Relaxed structures from a DFT study of W(NtBu)2(NMe2)2 adsorbed on amorphous InGaZnO4 with 6.9 OH per nm²

They can include metastable forms and reference structures, such as a clean host or a free molecule. Learned potentials proposed many of the starting structures, and made any amorphous part.

A slab (C12Ga24H58In24N4O110WZn24), relaxed in r2SCAN+rVV10 with the first 98 atoms held:
257
Lattice="15.4868 0 0 -0.1021 15.0352 0 0 0 36" pbc="T T F"
H 13.029 4.179 5.038
H 4.184 5.554 5
H 5.234 11.696 5.038
H 11.877 13.072 5
O 13.683 4.069 5.732
H 7.177 4.803 5.737
O 5.889 11.587 5.732
H 14.87 12.321 5.737
O 4.207 5.426 5.95
O 11.899 12.943 5.95
O 13.053 0.759 6.05
O 5.259 8.277 6.05
H 0.749 6.621 6.134
H 8.441 14.139 6.134
O 7.815 4.482 6.381
O 0.02 12 6.381
H 9.416 5.014 6.561
H 1.622 12.531 6.561
Zn 7.619 2.545 6.902
Zn 15.311 10.063 6.902
O 5.814 2.281 7.016
Zn 14.177 5.475 7.03
O 0.263 6.619 6.963
O 13.507 9.799 7.016
Zn 6.383 12.993 7.03
O 7.955 14.137 6.963
In 13.474 2.422 7.124
Zn 4.81 3.884 7.088
Ga 4.793 6.894 7.071
In 5.679 9.94 7.124
Zn 12.502 11.401 7.088
Ga 12.486 14.412 7.071
O 10.194 4.968 7.162
O 2.399 12.485 7.162
O 9.234 1.816 7.442
O 1.44 9.334 7.442
O 5.685 5.521 8.051
O 12.799 6.346 8.114
O 13.377 13.039 8.051
O 5.005 13.863 8.114
O 3.44 1.095 8.243
Ga 9.948 3.357 8.173
Zn 7.566 5.383 8.236
O 11.132 8.613 8.243
Ga 2.154 10.875 8.173
Zn 15.258 12.901 8.236
O 14.334 3.949 8.269
O 6.54 11.467 8.269
O 11.721 3.012 8.376
O 3.424 4.023 8.447
H 2.582 4.517 8.396
In 10.544 6.698 8.402
O 3.55 7.158 8.45
O 3.927 10.53 8.376
O 11.116 11.54 8.447
H 10.275 12.035 8.396
In 2.75 14.216 8.402
O 11.243 14.675 8.45
In 5.529 0.868 8.578
In 1.426 7.387 8.645
In 13.221 8.385 8.578
In 9.118 14.905 8.645
O 13.867 1.059 8.787
O 6.073 8.577 8.787
O 8.496 6.919 8.881
O 0.701 14.437 8.881
O 8.463 3.826 9.243
O 0.668 11.343 9.243
O 7.379 0.467 9.582
In 12.734 4.636 9.6
O 1.461 5.46 9.619
O 15.071 7.985 9.582
In 4.939 12.153 9.6
O 9.153 12.978 9.619
Ga 15.463 0.855 9.681
O 1.015 2.371 9.734
Zn 0.083 4.048 9.749
Ga 7.668 8.373 9.681
O 8.707 9.889 9.734
Zn 7.775 11.566 9.749
In 12.019 1.399 9.783
In 4.501 5.53 9.838
In 4.225 8.917 9.783
In 12.194 13.047 9.838
In 3.087 2.375 9.89
In 10.779 9.893 9.89
O 10.985 5.633 10.12
O 3.19 13.151 10.12
O 5.166 2.21 10.183
O 12.858 9.728 10.183
O 9.916 1.225 10.385
Zn 8.12 2.108 10.381
O 2.121 8.743 10.385
Zn 0.326 9.626 10.381
Zn 7.973 4.783 10.968
O 14.294 5.046 10.964
Zn 0.179 12.3 10.968
O 6.499 12.564 10.964
O 6.314 5.733 10.878
O 14.002 13.258 10.88
O 12.472 3.001 10.972
O 4.69 10.521 10.972
O 2.754 0.633 11.133
O 10.432 8.137 11.107
O 3.537 4.282 11.211
O 11.235 11.8 11.205
Zn 14.95 6.875 11.293
Zn 7.148 14.381 11.273
Ga 1.91 5.076 11.435
O 4.292 7.417 11.434
Ga 9.61 12.59 11.43
O 15.105 0.839 11.527
O 7.304 8.372 11.521
O 11.975 14.939 11.475
O 7.45 2.977 11.899
Ga 10.597 6.361 11.863
O 15.134 10.502 11.901
Ga 2.821 13.884 11.878
Ga 10.349 0.499 12.053
Ga 6.085 7.105 12.082
Ga 2.569 8.002 12.09
Ga 13.779 14.618 12.097
O 0.908 3.708 12.186
O 1.342 6.643 12.214
O 8.621 11.221 12.19
O 9.044 14.159 12.208
In 5.433 2.293 12.284
O 9.219 5.136 12.322
In 13.103 9.841 12.28
O 1.42 12.677 12.323
In 9.154 9.13 12.439
In 1.457 1.619 12.459
In 13.253 3.883 12.603
In 5.449 11.402 12.61
O 6.329 0.36 12.68
O 13.952 7.885 12.659
O 12.033 5.623 12.887
O 4.283 13.183 12.904
Zn 1.126 10.876 13.147
O 10.144 1.872 13.224
Zn 8.911 3.345 13.163
O 2.41 9.466 13.178
O 9.78 7.334 13.449
O 3.522 2.235 13.535
O 11.194 9.773 13.507
O 1.979 14.855 13.466
Ga 13.346 6.573 13.761
O 6.666 6.941 13.824
O 13.151 11.409 13.795
Ga 5.657 14.071 13.8
O 5.532 3.798 13.851
O 14.27 14.452 13.865
O 13.006 2.344 14.023
Ga 0.565 4.098 13.989
O 14.464 5.042 14.013
Ga 8.317 11.618 13.993
O 6.692 12.492 14.004
O 5.25 9.889 14.065
H 8.361 0.12 14.223
Zn 8.502 6.075 14.195
Zn 0.668 13.636 14.205
H 6.389 3.916 14.316
H 14.001 11.55 14.262
O 0.634 2.279 14.418
O 3.706 7.389 14.413
O 8.384 9.798 14.443
O 2.179 4.715 14.55
O 9.938 12.33 14.514
Ga 11.349 1.828 14.635
Ga 3.616 9.229 14.564
Zn 14.508 1.349 14.736
O 8.123 4.218 14.747
Zn 6.755 8.864 14.728
Ga 11.513 11.239 14.746
O 0.313 11.761 14.715
Ga 3.859 3.701 14.757
O 11.296 15.031 14.894
In 2.93 0.75 15.085
In 10.533 8.306 15.088
O 8.255 14.768 15.107
Zn 5.432 6.443 15.218
O 12.506 7.297 15.277
Zn 12.996 14.075 15.311
O 4.791 14.811 15.296
Ga 9.883 13.978 15.441
H 8.615 3.932 15.53
Ga 2.717 6.226 15.479
H 0.679 11.478 15.56
H 5.495 0.307 15.83
H 13.091 7.816 15.841
O 10.623 2.867 15.932
O 4.237 5.18 15.937
O 9.174 6.992 16.009
O 1.411 14.547 16.028
O 2.84 9.799 16.107
O 12.11 12.572 16.055
O 3.671 2.395 16.186
H 11.205 3.595 16.172
O 11.22 9.942 16.15
O 6.322 7.836 16.338
O 14.137 0.361 16.38
O 1.499 6.994 16.531
H 8.452 7.348 16.546
H 0.693 14.95 16.536
H 14.129 10.416 16.634
H 3.345 10.478 16.562
H 1.734 7.924 16.657
H 8.943 11.576 16.891
H 7.772 12.924 16.948
H 3.355 2.745 17.023
H 5.803 8.235 17.041
H 15.137 12.818 17.006
H 13.644 0.767 17.098
H 11.04 10.238 17.077
N 9.805 13.472 17.315
C 8.685 12.507 17.397
H 8.554 0.037 17.687
C 14.004 10.46 17.732
H 10.262 0.409 17.994
H 13.204 9.773 18.002
W 11.851 12.541 18.051
C 14.86 12.65 18.059
C 9.395 14.672 18.075
H 14.943 10.107 18.18
N 13.698 11.798 18.188
H 8.474 12.27 18.443
H 9.841 8.701 18.5
H 14.672 13.63 18.494
H 0.244 12.196 18.551
N 11.001 11.122 18.732
H 8.581 9.903 18.826
H 12.674 1.517 18.984
N 12.129 13.913 19.125
H 9.266 14.419 19.131
H 14.239 0.695 19.208
C 9.414 9.354 19.267
C 13.306 0.981 19.698
H 12.032 8.796 19.689
C 10.479 10.315 19.811
H 9.026 8.719 20.066
C 12.466 14.778 20.224
H 10.686 0.834 20.343
C 11.635 9.506 20.416
H 13.547 1.665 20.514
H 9.067 11.825 20.486
H 12.442 10.175 20.721
H 14.262 13.639 20.689
C 9.877 11.217 20.892
C 11.305 0.193 20.97
C 13.367 14.002 21.195
H 11.289 8.945 21.287
H 10.645 11.889 21.281
H 10.613 14.363 21.276
H 12.831 13.139 21.593
H 9.482 10.62 21.717
H 11.586 0.756 21.863
H 13.669 14.642 22.027

A slab (C12Ga24H58In24N4O110WZn24), relaxed in r2SCAN+rVV10 with the first 98 atoms held:
257
Lattice="15.4868 0 0 -0.1021 15.0352 0 0 0 36" pbc="T T F"
H 13.029 4.179 5.038
H 4.184 5.554 5
H 5.234 11.696 5.038
H 11.877 13.072 5
O 13.683 4.069 5.732
H 7.177 4.803 5.737
O 5.889 11.587 5.732
H 14.87 12.321 5.737
O 4.207 5.426 5.95
O 11.899 12.943 5.95
O 13.053 0.759 6.05
O 5.259 8.277 6.05
H 0.749 6.621 6.134
H 8.441 14.139 6.134
O 7.815 4.482 6.381
O 0.02 12 6.381
H 9.416 5.014 6.561
H 1.622 12.531 6.561
Zn 7.619 2.545 6.902
Zn 15.311 10.063 6.902
O 5.814 2.281 7.016
Zn 14.177 5.475 7.03
O 0.263 6.619 6.963
O 13.507 9.799 7.016
Zn 6.383 12.993 7.03
O 7.955 14.137 6.963
In 13.474 2.422 7.124
Zn 4.81 3.884 7.088
Ga 4.793 6.894 7.071
In 5.679 9.94 7.124
Zn 12.502 11.401 7.088
Ga 12.486 14.412 7.071
O 10.194 4.968 7.162
O 2.399 12.485 7.162
O 9.234 1.816 7.442
O 1.44 9.334 7.442
O 5.685 5.521 8.051
O 12.799 6.346 8.114
O 13.377 13.039 8.051
O 5.005 13.863 8.114
O 3.44 1.095 8.243
Ga 9.948 3.357 8.173
Zn 7.566 5.383 8.236
O 11.132 8.613 8.243
Ga 2.154 10.875 8.173
Zn 15.258 12.901 8.236
O 14.334 3.949 8.269
O 6.54 11.467 8.269
O 11.721 3.012 8.376
O 3.424 4.023 8.447
H 2.582 4.517 8.396
In 10.544 6.698 8.402
O 3.55 7.158 8.45
O 3.927 10.53 8.376
O 11.116 11.54 8.447
H 10.275 12.035 8.396
In 2.75 14.216 8.402
O 11.243 14.675 8.45
In 5.529 0.868 8.578
In 1.426 7.387 8.645
In 13.221 8.385 8.578
In 9.118 14.905 8.645
O 13.867 1.059 8.787
O 6.073 8.577 8.787
O 8.496 6.919 8.881
O 0.701 14.437 8.881
O 8.463 3.826 9.243
O 0.668 11.343 9.243
O 7.379 0.467 9.582
In 12.734 4.636 9.6
O 1.461 5.46 9.619
O 15.071 7.985 9.582
In 4.939 12.153 9.6
O 9.153 12.978 9.619
Ga 15.463 0.855 9.681
O 1.015 2.371 9.734
Zn 0.083 4.048 9.749
Ga 7.668 8.373 9.681
O 8.707 9.889 9.734
Zn 7.775 11.566 9.749
In 12.019 1.399 9.783
In 4.501 5.53 9.838
In 4.225 8.917 9.783
In 12.194 13.047 9.838
In 3.087 2.375 9.89
In 10.779 9.893 9.89
O 10.985 5.633 10.12
O 3.19 13.151 10.12
O 5.166 2.21 10.183
O 12.858 9.728 10.183
O 9.916 1.225 10.385
Zn 8.12 2.108 10.381
O 2.121 8.743 10.385
Zn 0.326 9.626 10.381
Zn 7.973 4.783 10.968
O 14.294 5.046 10.964
Zn 0.179 12.3 10.968
O 6.499 12.564 10.964
O 6.312 5.732 10.884
O 13.997 13.255 10.887
O 12.476 3.001 10.974
O 4.708 10.513 10.971
O 2.742 0.628 11.115
O 10.434 8.144 11.11
O 3.542 4.284 11.211
O 11.224 11.799 11.206
Zn 14.962 6.868 11.289
Zn 7.146 14.389 11.287
Ga 1.915 5.077 11.437
O 4.295 7.421 11.439
Ga 9.598 12.588 11.438
O 15.101 0.841 11.527
O 7.308 8.374 11.523
O 11.965 14.941 11.488
O 7.452 2.979 11.902
Ga 10.607 6.367 11.86
O 15.157 10.495 11.904
Ga 2.807 13.88 11.865
Ga 10.325 0.495 12.062
Ga 6.088 7.109 12.083
Ga 2.572 8.006 12.089
Ga 13.774 14.622 12.1
O 0.909 3.715 12.189
O 1.349 6.646 12.214
O 8.592 11.221 12.197
O 9.023 14.157 12.209
In 5.421 2.305 12.287
O 9.224 5.151 12.312
In 13.133 9.82 12.273
O 1.41 12.677 12.326
In 9.154 9.141 12.441
In 1.465 1.625 12.454
In 13.271 3.879 12.602
In 5.5 11.395 12.597
O 6.257 0.355 12.655
O 13.968 7.872 12.658
O 12.041 5.619 12.884
O 4.257 13.122 12.858
Zn 8.927 3.357 13.149
Zn 1.149 10.876 13.15
O 10.148 1.871 13.236
O 2.43 9.461 13.193
O 9.8 7.351 13.449
O 1.989 14.857 13.449
O 3.508 2.252 13.521
O 11.229 9.766 13.512
Ga 13.357 6.562 13.76
O 6.682 6.947 13.823
O 13.234 11.358 13.798
Ga 5.56 14.074 13.757
O 5.552 3.741 13.907
O 14.286 14.459 13.865
O 13.016 2.358 14.043
Ga 0.587 4.101 14
O 14.478 5.04 14.016
Ga 8.315 11.639 14.009
O 6.709 12.564 14.019
O 5.285 9.909 14.077
Zn 8.523 6.099 14.181
Zn 0.681 13.632 14.194
H 6.414 3.901 14.345
H 14.091 11.498 14.256
O 0.644 2.279 14.412
O 3.743 7.39 14.439
O 9.961 12.303 14.449
O 8.401 9.813 14.459
Ga 11.353 1.848 14.644
O 2.2 4.725 14.556
Ga 3.651 9.229 14.565
Zn 14.518 1.348 14.726
O 8.175 4.253 14.746
Zn 6.78 8.861 14.736
Ga 11.587 11.241 14.714
O 0.33 11.754 14.725
Ga 3.861 3.677 14.797
O 11.442 0.056 15.011
In 2.912 0.745 15.085
In 10.565 8.33 15.084
Zn 5.461 6.434 15.222
O 12.514 7.287 15.274
O 4.738 14.788 15.258
Zn 13.105 14.044 15.367
H 8.734 3.988 15.492
Ga 2.754 6.217 15.503
H 0.703 11.489 15.573
Ga 10.401 13.657 15.674
H 7.871 1.866 15.851
O 10.6 2.961 15.879
O 4.277 5.169 15.948
H 13.102 7.781 15.856
O 9.205 7.034 16.017
O 11.972 12.656 15.978
O 1.382 14.517 16.004
H 6.148 1.604 16.104
H 11.19 3.683 16.113
O 2.891 9.82 16.111
H 4.947 14.357 16.142
O 3.478 2.415 16.202
O 11.38 9.943 16.16
O 6.354 7.831 16.346
O 14.243 0.348 16.402
H 8.477 7.392 16.542
H 0.652 14.926 16.495
C 7.064 1.942 16.59
O 1.557 7.003 16.568
H 3.468 10.393 16.623
H 5.822 11.979 16.603
H 1.798 7.934 16.674
O 9.036 13.763 16.824
H 6.953 3 16.865
H 3.473 12.607 16.89
H 8.612 14.622 16.941
H 4.021 2.254 16.996
H 5.827 8.225 17.046
H 11.098 10.318 16.998
H 13.76 0.777 17.113
H 7.087 12.872 17.45
C 6.055 12.526 17.528
H 9.419 1.64 17.628
N 5.124 13.648 17.687
N 7.379 1.117 17.753
C 3.749 13.162 17.797
H 3.049 13.988 17.895
H 1.984 2.127 18.104
C 8.63 1.544 18.381
H 3.802 3.915 18.352
H 5.973 11.831 18.375
W 5.891 0.227 18.676
H 3.635 12.491 18.66
N 4.49 1.333 18.787
H 8.513 2.53 18.849
H 8.933 0.824 19.138
C 2.138 1.832 19.142
H 1.919 0.767 19.243
C 3.9 3.613 19.396
C 3.576 2.127 19.592
H 4.924 3.817 19.716
H 1.435 2.389 19.766
H 3.221 4.228 19.991
N 6.438 14.785 20.224
H 8.671 13.455 20.672
H 7.315 12.33 20.826
C 3.727 1.756 21.068
H 3.474 0.705 21.22
C 7.836 13.158 21.309
H 4.758 1.913 21.392
C 6.877 14.337 21.518
H 8.569 0.775 21.637
H 3.067 2.369 21.686
H 5.114 13.113 21.819
C 7.705 0.453 22.222
H 7.036 1.305 22.347
H 8.23 12.813 22.268
C 5.671 13.888 22.349
H 5.003 14.728 22.541
H 8.053 0.134 23.207
H 6.006 13.483 23.306

The free adsorbate (C12H30N4W), relaxed in r2SCAN+rVV10:
47
C12H30N4W
W 0.042 0.049 -0.787
C -1.722 -1.52 2.173
C -0.994 -2.293 1.069
C -1.941 -3.328 0.45
C 0.242 -2.993 1.646
N -0.576 -1.384 0.039
H -2.584 -0.994 1.759
H -1.052 -0.782 2.618
H -2.067 -2.197 2.958
H -1.436 -3.87 -0.352
H -2.271 -4.048 1.202
H -2.819 -2.834 0.032
H 0.922 -2.257 2.077
H 0.773 -3.531 0.859
H -0.045 -3.705 2.423
C 1.634 1.292 2.418
C 0.874 2.16 1.411
C -0.436 2.66 2.031
C 1.742 3.352 0.992
N 0.57 1.383 0.242
H 1.023 0.439 2.715
H 2.554 0.913 1.97
H 1.89 1.868 3.311
H -0.99 3.262 1.309
H -1.06 1.814 2.321
H -0.237 3.27 2.915
H 2.673 3.002 0.542
H 1.987 3.974 1.855
H 1.215 3.966 0.259
C 2.684 0.361 -2.222
N 1.6 -0.524 -1.841
C 1.813 -1.874 -2.325
H 2.768 0.436 -3.314
H 2.522 1.36 -1.821
H 3.645 -0.015 -1.842
H 1.855 -1.899 -3.422
H 1.009 -2.529 -1.996
H 2.765 -2.275 -1.95
C -2.428 -0.109 -2.509
N -1.41 0.738 -1.917
C -1.611 2.134 -2.254
H -2.279 -1.148 -2.219
H -2.405 -0.049 -3.605
H -3.431 0.201 -2.182
H -0.86 2.755 -1.768
H -2.606 2.472 -1.931
H -1.545 2.294 -3.339
